Relaxed surfaces of NdOCl (P4/nmm)

Miller indices refer to the conventional cell with roughly a = 4.0 Å, c = 6.8 Å. A slab's termination, or an adsorbate's site, needn't be the most stable one. Unless it was free, the lattice is the bulk crystal's, which may come from another functional.

A (001) slab with NH3 added as an adsorbate (Cl8H3NNd8O8), relaxed in RPBE with the first 16 atoms held:
28
Lattice="4.1144 4.1144 0 -4.1144 4.1144 0 0 0 27.7138" pbc="T T F"
Cl -1.029 3.086 6.435
Cl 3.086 3.086 6.435
Nd 1.029 1.029 7.932
Nd 1.029 5.143 7.932
O -1.029 1.029 9.113
O -3.086 3.086 9.113
O 1.029 3.086 9.113
O -1.029 5.143 9.113
Nd -1.029 3.086 10.296
Nd 3.086 3.086 10.296
Cl 1.029 1.029 11.703
Cl 1.029 5.143 11.703
Cl -1.029 3.086 13.511
Cl 3.086 3.086 13.511
Nd 1.029 1.029 14.918
Nd 1.029 5.143 14.918
O -1.028 1.029 16.104
O -3.083 3.085 16.103
O 1.028 3.085 16.104
O -1.028 5.14 16.102
Nd -1.027 3.085 17.237
Nd -1.026 7.198 17.334
Cl -3.079 5.147 18.77
Cl 1.024 5.152 18.77
N -1.001 7.201 20.093
H 2.489 3.814 20.448
H -1.319 6.31 20.475
H -0.068 7.388 20.459

A (001) slab with NH3 added as an adsorbate (Cl8H3NNd8O8), relaxed in RPBE with the first 16 atoms held:
28
Lattice="4.1144 4.1144 0 -4.1144 4.1144 0 0 0 27.7138" pbc="T T F"
Cl -1.029 3.086 6.435
Cl 3.086 3.086 6.435
Nd 1.029 1.029 7.932
Nd 1.029 5.143 7.932
O -1.029 1.029 9.113
O -3.086 3.086 9.113
O 1.029 3.086 9.113
O -1.029 5.143 9.113
Nd -1.029 3.086 10.296
Nd 3.086 3.086 10.296
Cl 1.029 1.029 11.703
Cl 1.029 5.143 11.703
Cl -1.029 3.086 13.511
Cl 3.086 3.086 13.511
Nd 1.029 1.029 14.918
Nd 1.029 5.143 14.918
O -1.028 1.029 16.099
O -3.084 3.086 16.101
O 1.03 3.085 16.101
O -1.029 5.144 16.103
Nd -1.028 3.086 17.284
Nd 3.086 3.088 17.284
Cl -3.087 5.139 18.785
Cl 1.044 5.139 18.775
H -2.669 5.21 21.878
N -2.228 5.272 22.798
H 1.496 1.998 23.233
H -2.604 4.485 23.334
